Relaxed structures from a DFT study of the reaction SiHCl2* → SiHCl* + Cl* (decomposition of an adsorbed fragment; the group's Cl moves to a surface Si atom that is three or more bonds from its site, and its Si atom bonds to a surface Si atom that is two bonds from its site) at the two atoms of one dimer (Si-SiHCl2 and Si-H) on otherwise clean Si(001)-2×1

They can include metastable forms and reference structures, such as a clean host or a free molecule. Learned potentials proposed many of the starting structures, and made any amorphous part.

A slab (Cl2H34Si113), relaxed in r2SCAN+rVV10 with the first 64 atoms held:
149
Lattice="15.3748 0 0 0 15.3748 0 0 0 25" pbc="T T F"
H 1.922 0.789 6
H 5.766 0.789 6
H 9.609 0.789 6
H 13.453 0.789 6
H 1.922 3.055 6
H 5.766 3.055 6
H 9.609 3.055 6
H 13.453 3.055 6
H 1.922 4.633 6
H 5.766 4.633 6
H 9.609 4.633 6
H 13.453 4.633 6
H 1.922 6.899 6
H 5.766 6.899 6
H 9.609 6.899 6
H 13.453 6.899 6
H 1.922 8.476 6
H 5.766 8.476 6
H 9.609 8.476 6
H 13.453 8.476 6
H 1.922 10.742 6
H 5.766 10.742 6
H 9.609 10.742 6
H 13.453 10.742 6
H 1.922 12.32 6
H 5.766 12.32 6
H 9.609 12.32 6
H 13.453 12.32 6
H 1.922 14.586 6
H 5.766 14.586 6
H 9.609 14.586 6
H 13.453 14.586 6
Si 1.922 1.922 6.968
Si 5.766 1.922 6.968
Si 9.609 1.922 6.968
Si 13.453 1.922 6.968
Si 1.922 5.766 6.968
Si 5.766 5.766 6.968
Si 9.609 5.766 6.968
Si 13.453 5.766 6.968
Si 1.922 9.609 6.968
Si 5.766 9.609 6.968
Si 9.609 9.609 6.968
Si 13.453 9.609 6.968
Si 1.922 13.453 6.968
Si 5.766 13.453 6.968
Si 9.609 13.453 6.968
Si 13.453 13.453 6.968
Si 0 1.922 8.327
Si 3.844 1.922 8.327
Si 7.687 1.922 8.327
Si 11.531 1.922 8.327
Si 0 5.766 8.327
Si 3.844 5.766 8.327
Si 7.687 5.766 8.327
Si 11.531 5.766 8.327
Si 0 9.609 8.327
Si 3.844 9.609 8.327
Si 7.687 9.609 8.327
Si 11.531 9.609 8.327
Si 0 13.453 8.327
Si 3.844 13.453 8.327
Si 7.687 13.453 8.327
Si 11.531 13.453 8.327
Si 3.868 0.003 9.694
Si 7.631 0.005 9.696
Si 11.53 0.007 9.702
Si 15.31 -0.001 9.682
Si 3.898 3.835 9.67
Si 7.665 3.84 9.674
Si 11.606 3.833 9.667
Si 15.364 3.841 9.681
Si 3.857 7.694 9.676
Si 7.635 7.689 9.676
Si 11.573 7.7 9.667
Si 15.322 7.692 9.676
Si 3.906 11.529 9.687
Si 7.67 11.529 9.695
Si 11.568 11.523 9.705
Si 15.344 11.53 9.692
Si 1.89 -0.001 10.94
Si 1.955 3.841 10.941
Si 9.647 3.818 10.902
Si 1.896 7.688 10.941
Si 9.609 7.72 10.905
Si 1.946 11.532 10.939
Si 9.568 0.027 10.995
Si 9.613 11.511 10.997
Si 5.777 3.821 11.115
Si 13.487 3.839 11.13
Si 5.735 7.701 11.116
Si 13.444 7.701 11.13
Si 13.421 15.369 11.141
Si 5.748 0.009 11.164
Si 5.795 11.529 11.154
Si 13.463 11.525 11.158
Si 9.71 5.767 12.126
Si 1.916 1.92 12.269
Si 9.545 1.971 12.326
Si 1.942 5.764 12.267
Si 1.914 9.611 12.266
Si 9.595 9.571 12.331
Si 1.918 13.453 12.267
Si 9.592 13.458 12.3
Si 13.461 1.92 12.542
Si 5.742 5.761 12.463
Si 13.5 5.77 12.512
Si 5.772 1.936 12.585
Si 5.757 9.598 12.564
Si 13.431 9.603 12.573
Si 5.762 13.453 12.564
Si 13.441 13.454 12.564
Si 7.858 5.754 13.48
Si 11.457 5.781 13.695
Si 0.106 1.81 13.811
Si 3.729 2.032 13.804
Si 11.423 1.97 13.781
Si 3.763 5.657 13.8
Si 0.127 5.87 13.795
Si 0.101 9.495 13.804
Si 11.39 9.635 13.836
Si 3.727 9.72 13.802
Si 3.729 13.347 13.806
Si 11.412 13.351 13.832
Si 0.104 13.557 13.804
Si 7.781 13.555 13.835
Si 7.776 1.933 13.911
Si 7.753 9.489 13.884
Si 2.851 0.003 14.545
Si 0.998 3.84 14.539
Si 2.864 7.682 14.532
Si 0.986 11.525 14.538
Si 8.678 11.526 14.589
Si 10.485 15.362 14.567
Si 10.774 3.916 14.945
Si 8.376 4.013 14.975
Si 8.444 7.469 14.986
Si 10.838 7.643 14.979
Si 10.894 11.504 15.23
Si 8.279 0.024 15.262
Si 3.225 3.847 15.264
Si 0.641 7.68 15.259
Si 3.21 11.532 15.266
Si 0.625 15.369 15.267
H 6.124 5.776 16.262
Si 7.607 5.757 16.434
H 11.365 7.568 16.372
Cl 11.566 3.963 16.867
Cl 7.994 5.757 18.46

A slab (Cl2H34Si113), relaxed in r2SCAN+rVV10 with the first 64 atoms held:
149
Lattice="15.3748 0 0 0 15.3748 0 0 0 25" pbc="T T F"
H 1.922 0.789 6
H 5.766 0.789 6
H 9.609 0.789 6
H 13.453 0.789 6
H 1.922 3.055 6
H 5.766 3.055 6
H 9.609 3.055 6
H 13.453 3.055 6
H 1.922 4.633 6
H 5.766 4.633 6
H 9.609 4.633 6
H 13.453 4.633 6
H 1.922 6.899 6
H 5.766 6.899 6
H 9.609 6.899 6
H 13.453 6.899 6
H 1.922 8.476 6
H 5.766 8.476 6
H 9.609 8.476 6
H 13.453 8.476 6
H 1.922 10.742 6
H 5.766 10.742 6
H 9.609 10.742 6
H 13.453 10.742 6
H 1.922 12.32 6
H 5.766 12.32 6
H 9.609 12.32 6
H 13.453 12.32 6
H 1.922 14.586 6
H 5.766 14.586 6
H 9.609 14.586 6
H 13.453 14.586 6
Si 1.922 1.922 6.968
Si 5.766 1.922 6.968
Si 9.609 1.922 6.968
Si 13.453 1.922 6.968
Si 1.922 5.766 6.968
Si 5.766 5.766 6.968
Si 9.609 5.766 6.968
Si 13.453 5.766 6.968
Si 1.922 9.609 6.968
Si 5.766 9.609 6.968
Si 9.609 9.609 6.968
Si 13.453 9.609 6.968
Si 1.922 13.453 6.968
Si 5.766 13.453 6.968
Si 9.609 13.453 6.968
Si 13.453 13.453 6.968
Si 0 1.922 8.327
Si 3.844 1.922 8.327
Si 7.687 1.922 8.327
Si 11.531 1.922 8.327
Si 0 5.766 8.327
Si 3.844 5.766 8.327
Si 7.687 5.766 8.327
Si 11.531 5.766 8.327
Si 0 9.609 8.327
Si 3.844 9.609 8.327
Si 7.687 9.609 8.327
Si 11.531 9.609 8.327
Si 0 13.453 8.327
Si 3.844 13.453 8.327
Si 7.687 13.453 8.327
Si 11.531 13.453 8.327
Si 3.87 0.002 9.685
Si 7.635 0.01 9.699
Si 11.542 0.008 9.701
Si 0 3.84 9.68
Si 3.884 3.836 9.671
Si 7.65 3.84 9.673
Si 11.608 3.832 9.667
Si 3.848 7.694 9.678
Si 7.624 7.686 9.678
Si 11.578 7.699 9.669
Si 15.332 7.692 9.673
Si 3.893 11.528 9.691
Si 7.661 11.529 9.699
Si 11.57 11.523 9.707
Si 15.35 11.531 9.693
Si 15.324 15.372 9.676
Si 9.639 3.823 10.892
Si 9.608 7.736 10.9
Si 1.902 15.371 10.936
Si 9.583 0.027 10.998
Si 1.95 3.857 10.962
Si 1.893 7.691 10.953
Si 1.938 11.521 10.957
Si 9.611 11.515 10.995
Si 5.762 3.828 11.117
Si 13.492 3.84 11.12
Si 5.726 7.704 11.119
Si 13.453 7.708 11.123
Si 13.437 15.356 11.132
Si 5.746 0.002 11.156
Si 5.784 11.519 11.157
Si 13.466 11.518 11.158
Si 9.678 5.771 12.119
Si 1.919 1.915 12.257
Si 9.53 1.993 12.339
Si 1.951 5.774 12.287
Si 1.919 9.607 12.284
Si 9.586 9.579 12.338
Si 1.915 13.457 12.265
Si 9.591 13.458 12.31
Si 13.517 1.912 12.517
Si 5.688 5.765 12.472
Si 13.552 5.77 12.493
Si 5.742 1.928 12.567
Si 5.716 9.593 12.576
Si 13.458 9.6 12.58
Si 5.743 13.449 12.557
Si 13.465 13.448 12.563
Si 7.813 5.76 13.469
Si 11.503 5.827 13.657
Si 0.136 1.808 13.815
Si 11.497 1.887 13.78
Si 3.716 2.027 13.804
Si 3.722 5.738 13.819
Si 0.144 5.903 13.825
Si 0.113 9.471 13.83
Si 3.684 9.65 13.811
Si 11.402 9.626 13.821
Si 3.721 13.338 13.812
Si 11.432 13.336 13.825
Si 0.12 13.549 13.812
Si 7.764 13.544 13.824
Si 7.736 1.901 13.897
Si 7.726 9.487 13.874
Si 1 3.862 14.525
Si 10.598 3.879 14.492
Si 0.998 11.503 14.528
Si 2.844 15.369 14.546
Si 8.663 11.515 14.582
Si 10.451 15.321 14.553
Si 8.292 3.989 14.963
Si 8.426 7.468 14.972
Si 10.814 7.643 14.978
Si 3.07 7.695 14.988
Si 3.22 3.867 15.214
Si 3.215 11.505 15.234
Si 10.884 11.492 15.207
Si 8.252 0.01 15.257
Si 0.646 7.688 15.318
Si 0.621 15.364 15.279
H 6.151 5.717 16.309
Si 7.632 5.766 16.442
H 11.351 7.532 16.364
Cl 4.004 7.739 16.863
Cl 8.113 5.737 18.444

A slab (Cl2H34Si113), relaxed in r2SCAN+rVV10 with the first 64 atoms held:
149
Lattice="15.3748 0 0 0 15.3748 0 0 0 25" pbc="T T F"
H 1.922 0.789 6
H 5.766 0.789 6
H 9.609 0.789 6
H 13.453 0.789 6
H 1.922 3.055 6
H 5.766 3.055 6
H 9.609 3.055 6
H 13.453 3.055 6
H 1.922 4.633 6
H 5.766 4.633 6
H 9.609 4.633 6
H 13.453 4.633 6
H 1.922 6.899 6
H 5.766 6.899 6
H 9.609 6.899 6
H 13.453 6.899 6
H 1.922 8.476 6
H 5.766 8.476 6
H 9.609 8.476 6
H 13.453 8.476 6
H 1.922 10.742 6
H 5.766 10.742 6
H 9.609 10.742 6
H 13.453 10.742 6
H 1.922 12.32 6
H 5.766 12.32 6
H 9.609 12.32 6
H 13.453 12.32 6
H 1.922 14.586 6
H 5.766 14.586 6
H 9.609 14.586 6
H 13.453 14.586 6
Si 1.922 1.922 6.968
Si 5.766 1.922 6.968
Si 9.609 1.922 6.968
Si 13.453 1.922 6.968
Si 1.922 5.766 6.968
Si 5.766 5.766 6.968
Si 9.609 5.766 6.968
Si 13.453 5.766 6.968
Si 1.922 9.609 6.968
Si 5.766 9.609 6.968
Si 9.609 9.609 6.968
Si 13.453 9.609 6.968
Si 1.922 13.453 6.968
Si 5.766 13.453 6.968
Si 9.609 13.453 6.968
Si 13.453 13.453 6.968
Si 0 1.922 8.327
Si 3.844 1.922 8.327
Si 7.687 1.922 8.327
Si 11.531 1.922 8.327
Si 0 5.766 8.327
Si 3.844 5.766 8.327
Si 7.687 5.766 8.327
Si 11.531 5.766 8.327
Si 0 9.609 8.327
Si 3.844 9.609 8.327
Si 7.687 9.609 8.327
Si 11.531 9.609 8.327
Si 0 13.453 8.327
Si 3.844 13.453 8.327
Si 7.687 13.453 8.327
Si 11.531 13.453 8.327
Si 3.874 0.001 9.693
Si 7.644 0.008 9.706
Si 11.53 0.009 9.707
Si 3.894 3.835 9.666
Si 7.658 3.84 9.671
Si 11.6 3.832 9.667
Si 15.364 3.84 9.677
Si 3.859 7.694 9.673
Si 7.636 7.688 9.678
Si 11.573 7.699 9.666
Si 15.327 7.692 9.672
Si 3.907 11.529 9.688
Si 7.67 11.531 9.698
Si 11.565 11.524 9.706
Si 15.346 11.53 9.694
Si 15.315 15.372 9.679
Si 1.952 3.84 10.94
Si 9.638 3.821 10.902
Si 1.899 7.692 10.94
Si 9.615 7.749 10.912
Si 1.948 11.531 10.943
Si 1.895 15.367 10.937
Si 9.582 0.018 11.026
Si 9.613 11.526 11
Si 5.77 3.819 11.111
Si 13.484 3.833 11.121
Si 5.733 7.713 11.114
Si 13.449 7.71 11.119
Si 13.427 15.351 11.135
Si 5.791 11.529 11.156
Si 13.463 11.523 11.155
Si 5.752 15.369 11.165
Si 9.678 5.778 12.112
Si 1.919 1.916 12.26
Si 1.94 5.766 12.259
Si 1.915 9.61 12.274
Si 9.585 9.594 12.335
Si 1.919 13.452 12.274
Si 9.583 13.451 12.342
Si 9.531 1.994 12.357
Si 5.721 5.765 12.449
Si 13.491 1.908 12.521
Si 13.519 5.77 12.486
Si 5.756 1.927 12.57
Si 5.769 9.602 12.57
Si 13.424 9.601 12.57
Si 5.776 13.445 12.578
Si 13.434 13.445 12.569
Si 7.826 5.772 13.477
Si 11.48 5.821 13.665
Si 0.118 1.797 13.809
Si 11.486 1.866 13.806
Si 3.722 2.023 13.801
Si 3.753 5.662 13.796
Si 0.13 5.873 13.792
Si 0.092 9.495 13.802
Si 3.734 9.723 13.806
Si 11.387 9.659 13.826
Si 3.736 13.341 13.812
Si 7.794 13.47 13.849
Si 0.098 13.551 13.802
Si 7.739 1.899 13.914
Si 7.774 9.563 13.872
Si 11.422 13.283 13.855
Si 0.993 3.837 14.528
Si 10.607 3.864 14.524
Si 2.861 7.691 14.533
Si 0.981 11.522 14.539
Si 2.846 15.365 14.547
Si 10.464 15.285 14.566
Si 8.291 3.999 14.967
Si 8.414 7.509 14.956
Si 10.807 7.66 14.962
Si 8.458 11.515 15.035
Si 8.255 15.362 15.223
Si 3.217 3.845 15.251
Si 0.636 7.683 15.259
Si 3.203 11.529 15.268
Si 10.876 11.474 15.275
Si 0.619 15.359 15.273
H 6.163 5.762 16.328
Si 7.653 5.799 16.434
H 11.339 7.546 16.351
Cl 7.547 11.508 16.914
Cl 8.143 5.772 18.437
